Relaxed structures from a DFT study of Cr on Rh's site at the 1/2⟨110⟩ edge dislocation in Rh (Fm-3m)

They can include metastable forms and reference structures, such as a clean host or a free molecule. Learned potentials proposed many of the starting structures, and made any amorphous part.

The defect in the dipole's cell (CrRh743, net moment 0.7 μB), relaxed in PBEsol with the first 506 atoms held:
744
Lattice="41.6992 0 0 0.0692 26.1953 2.3156 0 0 9.2623" pbc="T T T"
Rh 36.153 1.019 0.745
Rh 38.925 1.153 0.724
Rh 0.006 1.285 0.7
Rh 11.214 1.309 0.691
Rh 2.791 1.379 0.671
Rh 5.601 1.407 0.656
Rh 8.422 1.389 0.664
Rh 22.491 7.32 0.716
Rh 25.157 7.276 0.715
Rh 27.825 7.275 0.715
Rh 30.493 7.317 0.715
Rh 19.832 7.403 0.717
Rh 33.156 7.396 0.716
Rh 17.188 7.516 0.725
Rh 35.806 7.503 0.72
Rh 38.43 7.634 0.739
Rh 33.389 0.894 0.767
Rh 14.578 7.658 0.751
Rh 12.017 7.824 0.811
Rh 41.007 7.792 0.788
Rh 1.848 7.905 0.868
Rh 4.384 7.889 0.949
Rh 9.481 7.899 0.9
Rh 6.939 7.875 0.963
Rh 7.033 3.547 1.344
Rh 12.718 3.399 1.441
Rh 1.308 3.503 1.411
Rh 9.903 3.521 1.391
Rh 4.162 3.551 1.354
Rh 29.216 2.93 1.529
Rh 31.953 3.004 1.519
Rh 34.696 3.109 1.502
Rh 37.447 3.234 1.481
Rh 15.493 3.253 1.474
Rh 40.213 3.371 1.452
Rh 21.224 9.548 1.485
Rh 23.859 9.484 1.477
Rh 26.498 9.463 1.474
Rh 29.138 9.481 1.477
Rh 31.776 9.541 1.483
Rh 18.597 9.649 1.496
Rh 34.407 9.638 1.492
Rh 15.987 9.783 1.515
Rh 37.022 9.764 1.509
Rh 13.395 9.936 1.548
Rh 39.62 9.91 1.537
Rh 34.248 16.243 1.51
Rh 36.844 16.389 1.54
Rh 0.509 10.043 1.577
Rh 3.093 10.103 1.615
Rh 5.663 10.103 1.632
Rh 8.229 10.099 1.623
Rh 10.809 10.058 1.59
Rh 39.457 16.518 1.558
Rh 0.388 16.619 1.567
Rh 10.941 16.633 1.568
Rh 3.026 16.684 1.574
Rh 5.665 16.708 1.577
Rh 8.304 16.691 1.575
Rh 5.607 5.671 1.94
Rh 2.731 5.662 2.002
Rh 8.459 5.662 1.965
Rh 11.401 5.601 2.108
Rh 16.992 5.339 2.244
Rh 35.967 5.327 2.25
Rh 14.24 5.472 2.208
Rh 38.702 5.452 2.223
Rh 41.498 5.583 2.156
Rh 30.432 11.698 2.241
Rh 7.062 25.436 2.25
Rh 22.426 5.138 2.272
Rh 25.132 5.09 2.277
Rh 27.836 5.09 2.277
Rh 30.541 5.136 2.273
Rh 19.714 5.225 2.262
Rh 33.25 5.219 2.264
Rh 33.052 11.78 2.257
Rh 35.662 11.901 2.276
Rh 38.263 12.043 2.299
Rh 14.754 12.065 2.305
Rh 12.157 12.201 2.336
Rh 40.862 12.181 2.328
Rh 32.866 18.359 2.256
Rh 35.438 18.519 2.309
Rh 38.056 18.652 2.33
Rh 1.667 18.846 2.336
Rh 40.704 18.763 2.335
Rh 4.334 18.893 2.336
Rh 7.002 18.897 2.336
Rh 9.669 18.858 2.336
Rh 34.92 25 2.33
Rh 37.693 25.135 2.309
Rh 12.598 25.284 2.283
Rh 40.458 25.262 2.287
Rh 1.52 25.368 2.266
Rh 4.286 25.429 2.251
Rh 9.834 25.385 2.261
Rh 1.765 12.274 2.36
Rh 4.365 12.309 2.383
Rh 6.959 12.308 2.386
Rh 9.555 12.281 2.368
Rh 32.139 24.871 2.355
Rh 37.538 1.086 3.05
Rh 12.607 1.247 3.021
Rh 40.314 1.221 3.028
Rh 1.398 1.339 3
Rh 4.191 1.401 2.976
Rh 7.014 1.404 2.972
Rh 9.82 1.358 2.991
Rh 23.824 7.293 3.031
Rh 26.491 7.27 3.03
Rh 29.16 7.291 3.031
Rh 21.16 7.357 3.032
Rh 31.826 7.352 3.031
Rh 34.484 7.447 3.033
Rh 18.507 7.456 3.035
Rh 15.878 7.583 3.05
Rh 37.122 7.566 3.042
Rh 31.704 13.924 3.019
Rh 34.305 14.039 3.05
Rh 32.009 0.839 3.093
Rh 34.77 0.955 3.071
Rh 13.291 7.742 3.093
Rh 39.725 7.71 3.074
Rh 0.58 7.864 3.14
Rh 36.904 14.182 3.078
Rh 13.514 14.338 3.102
Rh 39.507 14.319 3.099
Rh 0.423 14.427 3.116
Rh 10.9 14.44 3.12
Rh 3.044 14.491 3.131
Rh 5.663 14.512 3.139
Rh 8.281 14.496 3.134
Rh 36.52 20.767 3.131
Rh 39.245 20.887 3.111
Rh 0.26 20.987 3.099
Rh 11.084 21.003 3.098
Rh 2.967 21.057 3.092
Rh 5.671 21.086 3.089
Rh 8.376 21.067 3.091
Rh 3.115 7.908 3.229
Rh 10.748 7.88 3.169
Rh 33.753 20.635 3.176
Rh 5.66 7.875 3.282
Rh 8.213 7.888 3.255
Rh 2.727 3.541 3.696
Rh 5.598 3.55 3.658
Rh 8.47 3.543 3.677
Rh 11.318 3.47 3.736
Rh 30.584 2.962 3.841
Rh 33.324 3.054 3.827
Rh 36.07 3.17 3.808
Rh 14.108 3.325 3.774
Rh 38.828 3.302 3.783
Rh 41.604 3.441 3.75
Rh 22.541 9.511 3.796
Rh 25.179 9.468 3.791
Rh 27.818 9.467 3.79
Rh 30.457 9.506 3.795
Rh 19.909 9.594 3.805
Rh 33.093 9.586 3.803
Rh 17.29 9.713 3.82
Rh 35.717 9.698 3.815
Rh 38.323 9.835 3.837
Rh 14.689 9.859 3.846
Rh 32.954 16.171 3.806
Rh 35.545 16.317 3.842
Rh 1.567 23.199 3.843
Rh 9.782 23.215 3.841
Rh 4.304 23.256 3.836
Rh 7.043 23.263 3.835
Rh 12.102 10.006 3.884
Rh 40.914 9.983 3.872
Rh 1.802 10.084 3.913
Rh 4.38 10.106 3.942
Rh 6.945 10.101 3.946
Rh 9.517 10.087 3.924
Rh 38.149 16.457 3.866
Rh 12.256 16.589 3.879
Rh 40.77 16.573 3.879
Rh 1.706 16.656 3.886
Rh 4.346 16.701 3.892
Rh 6.985 16.704 3.892
Rh 9.623 16.667 3.887
Rh 35.018 22.852 3.903
Rh 37.778 22.985 3.877
Rh 40.526 23.104 3.858
Rh 9.921 5.642 4.338
Rh 4.181 5.672 4.271
Rh 7.027 5.668 4.258
Rh 1.252 5.631 4.398
Rh 15.623 5.404 4.545
Rh 12.839 5.542 4.488
Rh 40.089 5.519 4.515
Rh 23.779 5.109 4.591
Rh 26.484 5.084 4.593
Rh 29.188 5.107 4.591
Rh 21.071 5.178 4.583
Rh 31.895 5.173 4.585
Rh 18.355 5.279 4.57
Rh 34.607 5.27 4.573
Rh 37.33 5.388 4.554
Rh 29.122 11.675 4.55
Rh 31.743 11.733 4.564
Rh 34.359 11.836 4.581
Rh 36.964 11.971 4.602
Rh 13.456 12.138 4.636
Rh 39.562 12.115 4.629
Rh 34.145 18.441 4.602
Rh 36.742 18.589 4.638
Rh 39.378 18.711 4.65
Rh 36.308 25.068 4.635
Rh 39.076 25.2 4.614
Rh 0.14 25.319 4.592
Rh 11.216 25.34 4.587
Rh 2.901 25.405 4.573
Rh 5.673 25.44 4.565
Rh 8.449 25.417 4.569
Rh 0.464 12.235 4.659
Rh 10.856 12.248 4.668
Rh 3.066 12.298 4.689
Rh 5.662 12.311 4.703
Rh 8.256 12.3 4.695
Rh 0.334 18.808 4.651
Rh 11.001 18.823 4.651
Rh 3 18.874 4.652
Rh 5.669 18.9 4.652
Rh 8.336 18.883 4.652
Rh 33.53 24.933 4.658
Rh 0.006 1.285 5.331
Rh 11.214 1.309 5.322
Rh 2.791 1.379 5.302
Rh 5.601 1.407 5.287
Rh 8.422 1.389 5.295
Rh 22.491 7.32 5.347
Rh 25.157 7.276 5.346
Rh 27.825 7.275 5.346
Rh 30.493 7.317 5.347
Rh 19.832 7.403 5.348
Rh 33.156 7.396 5.347
Rh 33.389 0.894 5.398
Rh 36.153 1.019 5.376
Rh 38.925 1.153 5.355
Rh 17.188 7.516 5.356
Rh 35.806 7.503 5.351
Rh 38.43 7.634 5.37
Rh 14.578 7.658 5.382
Rh 12.017 7.824 5.443
Rh 41.007 7.792 5.419
Rh 33.005 13.975 5.351
Rh 35.604 14.11 5.38
Rh 38.204 14.253 5.405
Rh 12.208 14.394 5.427
Rh 40.813 14.378 5.423
Rh 1.733 14.465 5.44
Rh 9.59 14.474 5.443
Rh 37.885 20.829 5.435
Rh 40.603 20.94 5.42
Rh 1.614 21.026 5.41
Rh 9.729 21.04 5.409
Rh 4.32 21.077 5.406
Rh 7.023 21.083 5.405
Rh 1.848 7.905 5.5
Rh 9.481 7.899 5.531
Rh 4.354 14.506 5.452
Rh 6.972 14.509 5.454
Rh 35.145 20.702 5.464
Rh 4.384 7.889 5.58
Rh 6.939 7.875 5.594
Rh 1.308 3.503 6.042
Rh 7.033 3.547 5.975
Rh 9.903 3.521 6.022
Rh 4.162 3.551 5.985
Rh 34.696 3.109 6.133
Rh 37.447 3.234 6.112
Rh 15.493 3.252 6.105
Rh 12.718 3.399 6.072
Rh 40.213 3.371 6.083
Rh 21.224 9.548 6.116
Rh 23.859 9.484 6.108
Rh 26.498 9.463 6.105
Rh 29.138 9.481 6.108
Rh 31.776 9.541 6.114
Rh 18.597 9.649 6.127
Rh 34.407 9.638 6.123
Rh 15.987 9.783 6.147
Rh 37.022 9.764 6.14
Rh 34.248 16.243 6.141
Rh 5.673 23.266 6.15
Rh 29.216 2.93 6.161
Rh 31.953 3.004 6.15
Rh 13.395 9.936 6.179
Rh 39.62 9.91 6.169
Rh 0.509 10.043 6.208
Rh 3.093 10.103 6.246
Rh 10.809 10.058 6.221
Rh 36.844 16.389 6.171
Rh 39.457 16.518 6.189
Rh 0.388 16.619 6.198
Rh 10.941 16.633 6.199
Rh 3.026 16.684 6.205
Rh 5.665 16.708 6.208
Rh 8.304 16.691 6.206
Rh 33.633 22.782 6.235
Rh 36.4 22.92 6.205
Rh 39.153 23.047 6.183
Rh 0.198 23.155 6.166
Rh 2.935 23.233 6.154
Rh 8.413 23.245 6.153
Rh 11.152 23.174 6.163
Rh 5.663 10.103 6.263
Rh 8.229 10.099 6.254
Rh 2.731 5.662 6.633
Rh 5.607 5.671 6.571
Rh 8.459 5.662 6.597
Rh 11.401 5.601 6.739
Rh 14.24 5.472 6.839
Rh 41.498 5.583 6.787
Rh 22.426 5.138 6.903
Rh 25.132 5.09 6.908
Rh 27.836 5.09 6.908
Rh 30.541 5.136 6.904
Rh 19.714 5.225 6.893
Rh 33.25 5.219 6.895
Rh 16.992 5.339 6.875
Rh 35.967 5.327 6.881
Rh 38.702 5.452 6.854
Rh 30.432 11.698 6.872
Rh 33.052 11.78 6.888
Rh 35.662 11.901 6.907
Rh 38.263 12.043 6.93
Rh 14.754 12.065 6.936
Rh 32.866 18.359 6.887
Rh 35.438 18.519 6.94
Rh 37.693 25.135 6.94
Rh 12.598 25.284 6.914
Rh 40.458 25.262 6.919
Rh 1.52 25.368 6.897
Rh 4.286 25.429 6.883
Rh 7.062 25.436 6.881
Rh 9.834 25.385 6.892
Rh 12.157 12.201 6.967
Rh 40.862 12.181 6.959
Rh 1.765 12.274 6.991
Rh 4.365 12.309 7.014
Rh 6.959 12.308 7.017
Rh 9.555 12.281 6.999
Rh 38.056 18.652 6.961
Rh 1.667 18.846 6.967
Rh 40.704 18.763 6.967
Rh 4.334 18.893 6.967
Rh 7.002 18.897 6.967
Rh 9.669 18.858 6.967
Rh 32.139 24.871 6.986
Rh 34.92 25 6.961
Rh 1.398 1.339 7.631
Rh 4.191 1.401 7.607
Rh 7.014 1.404 7.603
Rh 9.82 1.358 7.622
Rh 31.704 13.924 7.65
Rh 32.009 0.839 7.724
Rh 34.77 0.955 7.702
Rh 37.538 1.086 7.681
Rh 12.607 1.247 7.652
Rh 40.314 1.221 7.659
Rh 23.824 7.293 7.662
Rh 26.491 7.27 7.661
Rh 29.16 7.291 7.662
Rh 21.16 7.357 7.663
Rh 31.826 7.352 7.662
Rh 34.484 7.447 7.663
Rh 18.507 7.456 7.666
Rh 15.878 7.583 7.681
Rh 37.122 7.566 7.673
Rh 13.291 7.742 7.723
Rh 39.725 7.71 7.705
Rh 34.305 14.039 7.682
Rh 36.904 14.182 7.709
Rh 13.514 14.338 7.733
Rh 39.507 14.319 7.73
Rh 0.423 14.427 7.747
Rh 39.245 20.887 7.742
Rh 0.26 20.987 7.73
Rh 11.084 21.003 7.729
Rh 2.967 21.057 7.723
Rh 5.671 21.086 7.721
Rh 8.376 21.067 7.722
Rh 0.58 7.864 7.771
Rh 10.748 7.88 7.8
Rh 10.9 14.44 7.751
Rh 3.044 14.491 7.762
Rh 5.663 14.512 7.77
Rh 8.281 14.496 7.765
Rh 33.753 20.635 7.808
Rh 36.52 20.767 7.763
Rh 3.115 7.909 7.86
Rh 5.66 7.875 7.913
Rh 8.213 7.888 7.885
Rh 2.727 3.541 8.327
Rh 5.598 3.55 8.288
Rh 8.47 3.543 8.308
Rh 36.07 3.17 8.439
Rh 14.108 3.325 8.405
Rh 38.828 3.302 8.414
Rh 41.604 3.441 8.381
Rh 11.318 3.469 8.366
Rh 22.541 9.511 8.427
Rh 25.179 9.468 8.421
Rh 27.818 9.467 8.421
Rh 30.457 9.506 8.426
Rh 19.909 9.594 8.436
Rh 33.093 9.586 8.434
Rh 35.717 9.698 8.446
Rh 32.954 16.171 8.437
Rh 30.584 2.962 8.472
Rh 33.324 3.054 8.457
Rh 17.29 9.713 8.451
Rh 38.323 9.835 8.468
Rh 14.689 9.859 8.477
Rh 12.102 10.006 8.515
Rh 40.914 9.983 8.503
Rh 1.802 10.084 8.544
Rh 35.545 16.317 8.473
Rh 38.149 16.457 8.497
Rh 12.256 16.589 8.51
Rh 40.77 16.573 8.51
Rh 1.706 16.656 8.517
Rh 4.346 16.701 8.523
Rh 6.985 16.704 8.523
Rh 9.623 16.667 8.518
Rh 35.018 22.852 8.534
Rh 37.778 22.985 8.508
Rh 40.526 23.104 8.489
Rh 1.567 23.199 8.474
Rh 9.782 23.215 8.472
Rh 4.304 23.256 8.467
Rh 7.043 23.263 8.466
Rh 4.38 10.106 8.573
Rh 6.945 10.101 8.577
Rh 9.517 10.087 8.555
Rh 4.181 5.672 8.902
Rh 7.027 5.668 8.889
Rh 1.251 5.631 9.029
Rh 9.921 5.642 8.969
Rh 12.839 5.542 9.119
Rh 40.089 5.519 9.145
Rh 23.779 5.109 9.221
Rh 26.484 5.084 9.224
Rh 29.188 5.107 9.222
Rh 21.071 5.178 9.214
Rh 31.895 5.173 9.216
Rh 18.355 5.279 9.201
Rh 34.607 5.27 9.204
Rh 15.623 5.404 9.176
Rh 37.33 5.388 9.185
Rh 29.122 11.675 9.181
Rh 31.743 11.733 9.195
Rh 34.359 11.836 9.212
Rh 36.964 11.971 9.233
Rh 34.145 18.441 9.233
Rh 39.076 25.2 9.245
Rh 0.14 25.319 9.223
Rh 11.216 25.34 9.218
Rh 2.901 25.405 9.204
Rh 5.673 25.44 9.196
Rh 8.449 25.417 9.2
Rh 13.456 12.138 9.266
Rh 39.562 12.115 9.259
Rh 0.464 12.235 9.29
Rh 10.856 12.248 9.299
Rh 3.066 12.298 9.32
Rh 5.662 12.311 9.334
Rh 8.256 12.3 9.326
Rh 36.742 18.589 9.269
Rh 39.378 18.711 9.28
Rh 0.334 18.808 9.282
Rh 11.001 18.823 9.282
Rh 3 18.874 9.282
Rh 5.669 18.9 9.283
Rh 8.336 18.883 9.282
Rh 33.53 24.933 9.288
Rh 36.308 25.068 9.266
Rh 33.005 13.975 9.982
Rh 35.604 14.11 10.011
Rh 38.204 14.253 10.035
Rh 1.614 21.026 10.041
Rh 9.729 21.04 10.04
Rh 4.32 21.078 10.036
Rh 7.023 21.083 10.036
Rh 12.208 14.394 10.057
Rh 40.813 14.378 10.054
Rh 1.733 14.465 10.071
Rh 4.354 14.506 10.083
Rh 6.972 14.509 10.085
Rh 9.59 14.474 10.074
Rh 35.145 20.702 10.095
Rh 37.885 20.829 10.066
Rh 40.603 20.94 10.051
Rh 36.4 22.92 10.836
Rh 39.153 23.047 10.813
Rh 0.198 23.155 10.796
Rh 2.935 23.233 10.785
Rh 8.413 23.245 10.784
Rh 11.152 23.174 10.794
Rh 5.673 23.266 10.781
Rh 33.633 22.782 10.866
Rh 16.782 1.031 0.742
Rh 14.002 1.175 0.718
Rh 25.085 0.739 0.801
Rh 27.863 0.738 0.802
Rh 22.316 0.792 0.789
Rh 30.63 0.793 0.788
Rh 19.553 0.898 0.766
Rh 23.938 16.078 1.431
Rh 29.077 16.067 1.432
Rh 23.739 2.931 1.53
Rh 26.478 2.905 1.532
Rh 20.999 3.007 1.519
Rh 18.253 3.118 1.499
Rh 21.361 16.13 1.468
Rh 31.66 16.116 1.469
Rh 18.772 16.249 1.505
Rh 16.178 16.404 1.537
Rh 13.568 16.535 1.556
Rh 25.227 18.293 2.089
Rh 27.788 18.286 2.097
Rh 22.576 11.706 2.24
Rh 25.193 11.666 2.229
Rh 27.812 11.663 2.229
Rh 22.672 18.343 2.161
Rh 30.327 18.261 2.172
Rh 20.142 18.356 2.244
Rh 19.959 11.79 2.257
Rh 17.351 11.916 2.278
Rh 17.584 18.53 2.302
Rh 14.973 18.669 2.327
Rh 12.328 18.78 2.334
Rh 18.155 25.005 2.331
Rh 15.37 25.152 2.306
Rh 23.723 24.785 2.389
Rh 26.542 24.765 2.399
Rh 29.355 24.785 2.385
Rh 20.939 24.868 2.361
Rh 15.392 1.103 3.046
Rh 21.312 13.938 3.016
Rh 23.911 13.88 2.989
Rh 26.505 13.862 2.978
Rh 29.101 13.87 2.99
Rh 18.712 14.048 3.049
Rh 26.475 0.731 3.119
Rh 20.934 0.841 3.093
Rh 23.699 0.759 3.112
Rh 29.249 0.758 3.112
Rh 18.169 0.962 3.069
Rh 16.116 14.2 3.079
Rh 16.525 20.781 3.133
Rh 13.8 20.906 3.11
Rh 19.329 20.639 3.195
Cr 22.249 20.548 3.34
Rh 30.875 20.53 3.304
Rh 25.097 20.504 3.423
Rh 27.97 20.499 3.417
Rh 25.222 16.076 3.735
Rh 27.79 16.067 3.737
Rh 25.108 2.911 3.848
Rh 27.845 2.907 3.846
Rh 22.369 2.962 3.842
Rh 19.627 3.059 3.825
Rh 16.878 3.179 3.802
Rh 22.65 16.106 3.759
Rh 30.367 16.08 3.765
Rh 20.069 16.18 3.801
Rh 17.479 16.33 3.838
Rh 14.876 16.473 3.864
Rh 20.866 22.678 3.935
Rh 32.24 22.714 3.938
Rh 18.049 22.855 3.904
Rh 15.278 23.002 3.876
Rh 12.525 23.124 3.855
Rh 23.623 22.599 3.988
Rh 26.536 22.617 4.027
Rh 29.413 22.626 3.994
Rh 23.958 18.289 4.426
Rh 26.51 18.301 4.395
Rh 29.06 18.265 4.444
Rh 23.885 11.68 4.548
Rh 26.503 11.659 4.543
Rh 21.422 18.336 4.499
Rh 31.595 18.293 4.532
Rh 21.267 11.742 4.563
Rh 18.653 11.847 4.582
Rh 16.052 11.989 4.606
Rh 18.876 18.442 4.592
Rh 16.286 18.605 4.632
Rh 13.654 18.728 4.647
Rh 16.76 25.079 4.633
Rh 13.983 25.221 4.61
Rh 22.329 24.821 4.691
Rh 25.145 24.778 4.712
Rh 27.952 24.766 4.709
Rh 30.749 24.821 4.686
Rh 19.536 24.942 4.659
Rh 14.001 1.175 5.35
Rh 22.613 13.9 5.314
Rh 25.209 13.866 5.296
Rh 27.802 13.862 5.297
Rh 30.402 13.89 5.319
Rh 20.011 13.983 5.348
Rh 25.087 0.74 5.434
Rh 27.863 0.737 5.434
Rh 22.316 0.794 5.42
Rh 30.629 0.792 5.42
Rh 19.551 0.899 5.398
Rh 16.782 1.031 5.374
Rh 17.415 14.123 5.38
Rh 14.817 14.272 5.406
Rh 15.161 20.847 5.437
Rh 12.441 20.959 5.419
Rh 20.801 20.589 5.547
Rh 32.338 20.574 5.54
Rh 17.916 20.712 5.467
Rh 23.64 20.516 5.687
Rh 26.531 20.502 5.74
Rh 29.403 20.506 5.696
Rh 26.506 16.072 6.049
Rh 20.999 3.008 6.15
Rh 18.253 3.118 6.131
Rh 21.36 16.12 6.097
Rh 23.939 16.08 6.059
Rh 29.076 16.067 6.064
Rh 31.66 16.116 6.1
Rh 18.775 16.251 6.136
Rh 23.739 2.932 6.161
Rh 26.479 2.905 6.164
Rh 16.18 16.405 6.168
Rh 13.568 16.536 6.188
Rh 19.441 22.78 6.23
Rh 16.663 22.932 6.205
Rh 13.899 23.067 6.181
Rh 25.094 22.619 6.329
Rh 27.971 22.617 6.332
Rh 22.247 22.67 6.3
Rh 30.835 22.656 6.279
Rh 25.228 18.304 6.716
Rh 27.787 18.288 6.726
Rh 22.687 18.272 6.785
Rh 30.327 18.262 6.803
Rh 22.576 11.706 6.871
Rh 25.194 11.665 6.859
Rh 27.811 11.663 6.861
Rh 19.958 11.788 6.888
Rh 17.351 11.915 6.909
Rh 20.154 18.369 6.866
Rh 17.59 18.53 6.932
Rh 15.37 25.151 6.937
Rh 14.975 18.67 6.958
Rh 12.33 18.78 6.965
Rh 23.73 24.789 7.016
Rh 26.539 24.761 7.028
Rh 29.354 24.784 7.014
Rh 20.931 24.872 6.989
Rh 18.152 25.006 6.962
Rh 21.311 13.934 7.647
Rh 23.911 13.879 7.619
Rh 26.505 13.864 7.609
Rh 29.101 13.87 7.622
Rh 20.934 0.842 7.726
Rh 23.699 0.76 7.745
Rh 29.248 0.759 7.744
Rh 18.169 0.962 7.702
Rh 15.393 1.103 7.678
Rh 18.712 14.049 7.68
Rh 16.116 14.199 7.709
Rh 13.8 20.906 7.742
Rh 26.475 0.732 7.751
Rh 19.299 20.639 7.815
Rh 16.531 20.783 7.765
Rh 30.877 20.531 7.936
Rh 22.234 20.533 7.97
Rh 25.133 20.505 8.057
Rh 27.955 20.499 8.051
Rh 16.875 3.182 8.434
Rh 22.651 16.093 8.394
Rh 25.223 16.078 8.367
Rh 27.79 16.068 8.368
Rh 30.367 16.081 8.396
Rh 20.066 16.18 8.432
Rh 25.109 2.912 8.479
Rh 27.848 2.911 8.479
Rh 22.369 2.965 8.472
Rh 19.627 3.06 8.456
Rh 17.478 16.328 8.469
Rh 14.876 16.474 8.495
Rh 18.047 22.859 8.538
Rh 15.278 23.002 8.507
Rh 12.525 23.124 8.487
Rh 23.675 22.631 8.639
Rh 29.41 22.625 8.625
Rh 20.831 22.704 8.579
Rh 32.24 22.714 8.569
Rh 26.538 22.625 8.66
Rh 26.509 18.3 9.029
Rh 21.416 18.297 9.145
Rh 23.952 18.295 9.064
Rh 29.059 18.265 9.075
Rh 21.267 11.743 9.194
Rh 23.885 11.68 9.18
Rh 26.501 11.663 9.175
Rh 18.654 11.849 9.214
Rh 16.051 11.988 9.237
Rh 31.595 18.294 9.163
Rh 18.875 18.444 9.222
Rh 13.984 25.221 9.241
Rh 16.286 18.604 9.264
Rh 13.654 18.729 9.278
Rh 22.328 24.829 9.313
Rh 25.129 24.771 9.345
Rh 27.954 24.768 9.34
Rh 30.748 24.82 9.317
Rh 19.547 24.934 9.292
Rh 16.759 25.081 9.266
Rh 22.611 13.9 9.948
Rh 25.208 13.87 9.928
Rh 27.802 13.863 9.929
Rh 30.402 13.89 9.95
Rh 20.011 13.985 9.98
Rh 17.414 14.123 10.011
Rh 14.816 14.271 10.037
Rh 12.441 20.959 10.05
Rh 17.922 20.711 10.104
Rh 15.163 20.847 10.066
Rh 20.783 20.573 10.226
Rh 32.338 20.574 10.172
Rh 29.403 20.506 10.324
Rh 23.669 20.518 10.372
Rh 26.534 20.5 10.381
Rh 26.506 16.073 10.681
Rh 16.662 22.931 10.837
Rh 13.9 23.067 10.812
Rh 22.245 22.637 10.936
Rh 30.835 22.656 10.909
Rh 19.442 22.777 10.873
Rh 25.106 22.627 10.975
Rh 27.974 22.619 10.966
